Relaxed surfaces of GaAgMgTe3 (Cc)

Miller indices refer to the conventional cell with roughly a = 7.7 Å, b = 13.3 Å, c = 7.7 Å, beta = 109.5°. A slab's termination, or an adsorbate's site, needn't be the most stable one. Unless it was free, the lattice is the bulk crystal's, which may come from another functional.

A (110) slab (8 Ag, 8 Ga, 8 Mg and 24 Te atoms), relaxed in r2SCAN+rVV10 with the first 18 atoms held:
48
Lattice="7.7775 0 0 -2.2357 15.0343 0 0 0 27.2223" pbc="T T F"
Ga 0.408 3.937 11.352
Ga -0.71 11.454 11.352
Te 0.28 1.395 12.203
Te -0.838 8.913 12.203
Mg 2.906 0.419 12.547
Mg 1.788 7.936 12.547
Te 1.64 5.266 13.245
Te 0.522 12.783 13.245
Ag 4.267 4.443 13.611
Ag 3.149 11.961 13.611
Te 4.305 1.813 14.462
Te 3.187 9.331 14.462
Ag 6.936 0.999 14.756
Ag 5.818 8.516 14.756
Te 5.691 5.861 15.517
Te 4.573 13.378 15.517
Mg 0.533 5.064 15.783
Mg -0.584 12.581 15.783
Te 6.597 7.562 7.754
Te 5.414 14.716 7.841
Ag 1.165 1.889 8.371
Ag 1.232 7.314 8.799
Ag 0.142 14.277 8.913
Te 0.382 11.526 9.016
Te 1.683 4.365 9.102
Mg 2.813 10.914 10.005
Mg 4.048 3.441 10.05
Ga 5.9 7.547 10.134
Te 4.328 0.726 10.159
Te 3.298 8.246 10.242
Ga 4.642 14.962 10.267
Te 5.801 5.055 11.321
Te 4.615 12.497 11.333
Te 0.646 2.411 16.628
Te -0.437 9.963 16.612
Ga 3.175 1.692 16.773
Ga 2.038 9.025 16.764
Te 1.03 14.119 17.453
Te 1.948 6.568 17.712
Ga 4.504 5.723 17.83
Ga 3.51 12.995 17.848
Mg 5.53 9.023 18.438
Mg 6.541 1.647 18.464
Te 4.22 3.127 18.678
Te 3.158 10.517 18.686
Ag -1.043 14.119 19.054
Te 5.745 6.751 19.799
Te 4.293 14.359 19.953
